Relaxed structures: W(110) on SiO2(0001) (quartz structure)

The metal film is strained to fit the substrate, and the learned potential PET-MAD placed it. DFT then relaxed the substrate's upper half and the film's two nearest planes, with the rest of the film rigid.

The substrate's slab alone (72 O and 36 Si atoms), relaxed in r2SCAN+rVV10:
108
Lattice="-7.3092 4.2199 0 -4.8728 -8.4399 0 0 0 34.3945" pbc="T T F"
O -9.951 -4.5 5.5
O -5.078 -4.5 5.5
O -7.515 -0.28 5.5
O -2.642 -0.281 5.5
O -7.899 -6.153 5.584
O -10.335 -1.933 5.584
O -5.462 -1.933 5.584
O -7.899 2.287 5.584
O -5.089 -7.763 5.731
O -7.525 -3.543 5.731
O -2.652 -3.543 5.731
O -5.089 0.677 5.731
Si -8.489 -4.767 6.124
Si -3.616 -4.767 6.124
Si -6.052 -0.547 6.124
Si -1.179 -0.547 6.124
Si -10.864 -3.343 6.151
Si -5.991 -3.343 6.151
Si -8.427 0.877 6.151
Si -3.554 0.877 6.151
O -8.633 -4.883 7.739
O -3.76 -4.883 7.739
O -6.196 -0.663 7.739
O -1.324 -0.663 7.739
O -10.732 -3.395 7.778
O -5.859 -3.395 7.778
O -8.295 0.825 7.778
O -3.423 0.825 7.778
Si -9.812 -4.351 8.711
Si -4.939 -4.351 8.711
Si -7.375 -0.132 8.711
Si -2.503 -0.131 8.711
O -5.902 -5.514 9.27
O -8.338 -1.294 9.27
O -3.466 -1.294 9.27
O -5.902 2.926 9.27
O -9.106 -3.663 9.984
O -4.233 -3.663 9.984
O -6.67 0.557 9.984
O -1.797 0.557 9.984
Si -6.011 -6.518 10.525
Si -8.447 -2.298 10.525
Si -3.575 -2.298 10.525
Si -6.011 1.922 10.525
O -4.532 -6.737 11.128
O -6.968 -2.517 11.128
O -2.095 -2.517 11.128
O -4.532 1.703 11.128
O -6.96 -5.953 11.707
O -9.397 -1.733 11.707
O -4.524 -1.733 11.707
O -6.96 2.487 11.707
Si -8.44 -6.179 12.306
Si -3.567 -6.179 12.306
Si -6.004 -1.959 12.306
Si -1.131 -1.959 12.306
O -8.932 -4.771 12.927
O -4.059 -4.771 12.927
O -6.495 -0.551 12.927
O -1.623 -0.55 12.927
O -10.87 -3.083 13.474
O -5.997 -3.082 13.474
O -8.433 1.137 13.474
O -3.561 1.137 13.474
Si -9.93 -4.238 14.089
Si -5.057 -4.238 14.089
Si -7.493 -0.018 14.089
Si -2.62 -0.018 14.089
O -5.905 -5.5 14.622
O -8.341 -1.28 14.622
O -3.468 -1.28 14.622
O -5.905 2.94 14.622
O -9.14 -3.632 15.357
O -4.267 -3.632 15.357
O -6.703 0.588 15.357
O -1.83 0.588 15.357
Si -6.163 -6.437 15.905
Si -8.599 -2.217 15.905
Si -3.726 -2.217 15.905
Si -6.163 2.003 15.905
O -4.877 -6.758 16.839
O -7.313 -2.538 16.839
O -2.44 -2.538 16.839
O -4.877 1.682 16.839
O -7.207 -5.668 16.874
O -9.643 -1.448 16.874
O -4.77 -1.448 16.874
O -7.207 2.772 16.874
Si -4.767 -6.838 18.464
Si -7.186 -5.491 18.487
Si -7.203 -2.619 18.464
Si -2.33 -2.619 18.464
Si -9.622 -1.271 18.487
Si -4.75 -1.271 18.487
Si -4.767 1.601 18.464
Si -7.186 2.949 18.487
O -11.482 -4.046 18.89
O -6.61 -4.046 18.89
O -9.046 0.174 18.89
O -4.173 0.174 18.89
O -8.683 -5.673 19.026
O -3.81 -5.673 19.026
O -6.246 -1.453 19.026
O -1.373 -1.453 19.026
O -6.226 -6.626 19.114
O -8.663 -2.406 19.114
O -3.79 -2.406 19.114
O -6.226 1.814 19.114

The strained film alone (44 W atoms), relaxed in r2SCAN+rVV10:
44
Lattice="-7.3092 4.2199 0 -4.8728 -8.4399 0 0 0 34.3945" pbc="T T F"
W -4.667 -7.049 21.556
W -9.762 -5.131 21.556
W -6.882 -4.748 21.556
W -4.003 -4.364 21.556
W -9.097 -2.446 21.556
W -6.218 -2.062 21.556
W -3.339 -1.678 21.556
W -8.433 0.24 21.556
W -5.553 0.623 21.556
W -2.674 1.007 21.556
W -7.768 2.925 21.556
W -5.774 -5.899 23.643
W -10.869 -3.981 23.643
W -7.989 -3.597 23.643
W -5.11 -3.214 23.643
W -2.231 -2.83 23.643
W -10.204 -1.296 23.643
W -7.325 -0.912 23.643
W -4.446 -0.528 23.643
W -1.566 -0.145 23.643
W -6.66 1.773 23.643
W -3.781 2.157 23.643
W -4.666 -7.05 25.844
W -9.761 -5.131 25.844
W -6.881 -4.748 25.844
W -4.002 -4.364 25.844
W -9.096 -2.446 25.844
W -6.217 -2.062 25.844
W -3.337 -1.679 25.844
W -8.432 0.239 25.844
W -5.552 0.623 25.844
W -2.673 1.007 25.844
W -7.767 2.925 25.844
W -5.774 -5.899 28.08
W -10.868 -3.981 28.08
W -7.989 -3.597 28.08
W -5.109 -3.213 28.08
W -2.23 -2.83 28.08
W -10.204 -1.295 28.08
W -7.324 -0.911 28.08
W -4.445 -0.528 28.08
W -1.565 -0.144 28.08
W -6.66 1.774 28.08
W -3.78 2.158 28.08
